Relaxed surfaces of CuGa5O8 (F-43m)

Miller indices refer to the conventional cell with roughly a = 8.3 Å. A slab's termination, or an adsorbate's site, needn't be the most stable one. Unless it was free, the lattice is the bulk crystal's, which may come from another functional.

A (100) slab (6 Cu, 30 Ga and 48 O atoms), relaxed in r2SCAN:
84
Lattice="8.3263 0 0 0 8.3263 0 0 0 26.6295" pbc="T T F"
Cu 0 0 7.633
O 7.084 1.242 8.011
O 1.242 7.084 8.011
O 3.209 0.911 8.116
O 0.911 3.209 8.117
O 7.415 5.117 8.117
O 5.117 7.415 8.116
Ga 5.13 1.071 8.241
O 5.317 3.009 8.194
Ga 7.255 3.196 8.242
Ga 1.071 5.131 8.242
O 3.009 5.318 8.194
Ga 3.196 7.255 8.241
Ga 2.079 2.079 9.071
Ga 6.248 6.248 9.071
O 5.341 1.153 10.14
O 7.171 2.983 10.14
Ga 5.209 3.116 10.127
Ga 3.118 5.21 10.127
O 1.155 5.343 10.14
O 2.985 7.173 10.14
O 0.955 0.954 10.241
Ga 7.254 1.071 10.198
O 3.184 3.184 10.25
O 5.142 5.142 10.25
Ga 1.072 7.256 10.198
O 7.372 7.372 10.241
Cu 4.163 0 11.279
Cu 0 4.163 11.269
O 7.358 0.965 12.226
O 5.127 3.197 12.203
O 3.2 5.13 12.203
O 0.968 7.361 12.226
Ga 1.07 1.066 12.309
Ga 3.097 3.093 12.288
Ga 5.23 5.233 12.288
Ga 7.256 7.26 12.309
O 3.007 1.15 12.386
O 1.152 3.005 12.374
O 7.174 5.321 12.374
O 5.319 7.176 12.386
Ga 6.225 2.082 13.315
Ga 2.101 6.245 13.315
O 3.007 3.013 14.243
O 5.319 5.313 14.243
Ga 3.097 1.07 14.341
O 1.152 1.158 14.255
Ga 1.07 3.097 14.321
Ga 7.256 5.23 14.321
O 7.174 7.168 14.255
Ga 5.23 7.256 14.341
O 5.127 0.966 14.427
O 7.358 3.198 14.404
O 0.968 5.128 14.404
O 3.2 7.36 14.427
Cu 0 0 15.361
Cu 4.163 4.163 15.35
O 3.184 0.979 16.38
Ga 7.254 3.093 16.432
O 0.955 3.209 16.389
O 7.372 5.117 16.389
Ga 1.072 5.234 16.432
O 5.142 7.347 16.38
Ga 5.209 1.047 16.503
O 7.171 1.18 16.489
O 5.341 3.01 16.489
O 2.985 5.316 16.489
O 1.155 7.146 16.489
Ga 3.118 7.28 16.503
Ga 2.079 2.084 17.558
Ga 6.248 6.242 17.558
Ga 7.255 0.968 18.388
O 5.317 1.154 18.436
Ga 5.13 3.092 18.388
Ga 3.196 5.234 18.388
O 3.009 7.172 18.436
Ga 1.071 7.359 18.388
O 0.911 0.954 18.513
O 3.209 3.252 18.514
O 5.117 5.075 18.514
O 7.415 7.373 18.513
O 7.084 2.921 18.618
O 1.242 5.405 18.618
Cu 0 4.163 18.997

A (100) slab (3 Cu, 15 Ga and 24 O atoms), relaxed in r2SCAN with the first 14 atoms held:
42
Lattice="5.8876 0 0 0 5.8876 0 0 0 25.6581" pbc="T T F"
Cu 2.944 2.944 11.233
O 1.374 0 12.204
O 4.514 0 12.204
Ga 0 1.512 12.302
Ga 0 4.375 12.302
O 1.318 2.944 12.382
O 4.569 2.944 12.382
Ga 2.944 0 13.315
O 0 1.625 14.247
O 0 4.262 14.247
Ga 1.432 2.944 14.327
Ga 4.456 2.944 14.327
O 2.944 1.57 14.425
O 2.944 4.317 14.425
Cu 0 0 7.581
O 1.733 0 8.006
O 4.155 0 8.006
O 1.613 2.944 8.065
O 4.275 2.944 8.065
Ga 2.944 1.531 8.187
Ga 2.944 4.357 8.187
Ga 0 2.944 9.072
O 2.944 1.286 10.075
O 2.944 4.601 10.075
Ga 1.508 0 10.197
Ga 4.38 0 10.197
O 0 1.35 10.22
O 0 4.537 10.22
Cu 0 0 15.423
O 1.653 0 16.431
O 4.235 0 16.431
O 1.564 2.944 16.354
O 4.324 2.944 16.354
Ga 2.944 1.464 16.518
Ga 2.944 4.424 16.518
Ga 0 2.944 17.568
Ga 1.467 0 18.359
Ga 4.421 0 18.359
O 2.944 1.282 18.436
O 2.944 4.605 18.436
O 0 1.306 18.468
O 0 4.582 18.468

A (311) slab (5 Cu, 25 Ga and 40 O atoms), relaxed in r2SCAN with the first 28 atoms held:
70
Lattice="5.8876 0 0 -2.9438 9.7635 0 0 0 27.298" pbc="T T F"
O 1.57 2.249 11.358
O 4.317 2.249 11.358
O 0 7.286 11.388
O 2.944 7.16 11.525
Cu 0 5.326 11.734
Ga -1.432 8.444 12.022
Ga 1.432 8.444 12.022
Ga 2.944 3.575 12.091
Ga 0 1.775 12.362
O 0 9.671 12.512
O 2.944 9.645 12.697
O 1.625 4.835 12.774
O 4.262 4.835 12.774
Ga 2.944 6.164 13.312
O 2.944 2.848 13.898
O -1.57 7.574 13.868
O 1.57 7.574 13.868
O 0 2.722 14.036
Cu 2.944 0.888 14.245
Ga 1.512 4.006 14.533
Ga 4.375 4.006 14.533
Ga 2.944 8.9 14.601
Ga 0 7.101 14.872
O 2.944 5.233 15.022
O 0 5.207 15.207
O 1.318 0.398 15.284
O 4.569 0.398 15.284
Ga 0 1.727 15.822
Ga 0 2.975 6.964
O 1.319 4.13 7.721
O 4.568 4.13 7.721
Ga 0 5.334 8.467
O 0 1.978 8.678
O -1.325 6.696 8.926
O 1.325 6.696 8.926
O 2.944 1.952 9.136
Cu 0 0.235 9.428
Ga 1.492 3.138 9.387
Ga 4.396 3.138 9.387
Ga 0 7.901 9.61
Ga 2.944 6.239 9.776
O 0 4.249 10.071
O 2.944 4.396 10.216
O -1.312 9.251 10.204
O 1.312 9.251 10.204
Ga 2.944 0.887 10.719
O 1.358 3.142 16.371
O 4.529 3.142 16.371
O 2.944 8.17 16.391
O 0 8.004 16.494
Cu 2.944 6.25 16.845
Ga 0 4.492 17.005
Ga -1.446 9.33 17.101
Ga 1.446 9.33 17.101
O 2.944 0.79 17.545
Ga 2.944 2.629 17.452
O 0 0.782 17.565
O -1.294 5.581 17.822
O 1.294 5.581 17.822
Ga 0 7.07 18.514
Cu 0 2.069 18.839
O -1.422 8.309 18.761
O 1.422 8.309 18.761
O 2.944 3.585 19.037
Ga 2.944 7.377 19.048
Ga 1.452 4.81 19.612
Ga 4.435 4.81 19.612
O 0 3.573 19.798
O 0 6.041 20.097
O 2.944 5.904 20.171

A (111) slab (3 Cu, 15 Ga and 24 O atoms), relaxed in r2SCAN with the first 14 atoms held:
42
Lattice="5.8876 0 0 -2.9438 5.0988 0 0 0 27.9113" pbc="T T F"
Ga 2.944 1.7 11.877
Cu 0 3.399 12.429
O 0 0 13.15
O 2.944 0.177 13.092
O 1.625 2.461 13.092
O 4.262 2.461 13.092
Ga 1.512 0.873 14.215
Ga 4.375 0.873 14.215
Ga 2.944 3.353 14.215
O 2.944 1.7 15.245
O 0 1.586 15.393
O -1.57 4.306 15.393
O 1.57 4.306 15.393
Ga 0 3.399 16.034
Ga 0 3.399 6.893
Cu 0 0 7.946
O 0 1.875 8.235
O -1.32 4.161 8.235
O 1.32 4.161 8.235
O 2.944 1.7 8.567
Ga -1.458 2.557 9.372
Ga 1.458 2.557 9.372
Ga 0 5.083 9.372
O 0 3.399 10.413
O 1.544 0.891 10.652
O 4.344 0.891 10.652
O 2.944 3.316 10.652
Ga 0 0 11.252
Ga 0 0 16.712
Cu 2.944 1.7 17.31
O 1.331 0.769 17.851
O 4.556 0.769 17.851
O 0 3.399 17.888
O 2.944 3.561 17.851
Ga 0 1.673 19.116
Ga -1.495 4.262 19.116
Ga 1.495 4.262 19.116
O 0 0 20.029
O -1.404 2.588 20.049
O 1.404 2.588 20.049
O 0 5.021 20.049
Ga 2.944 1.7 20.069
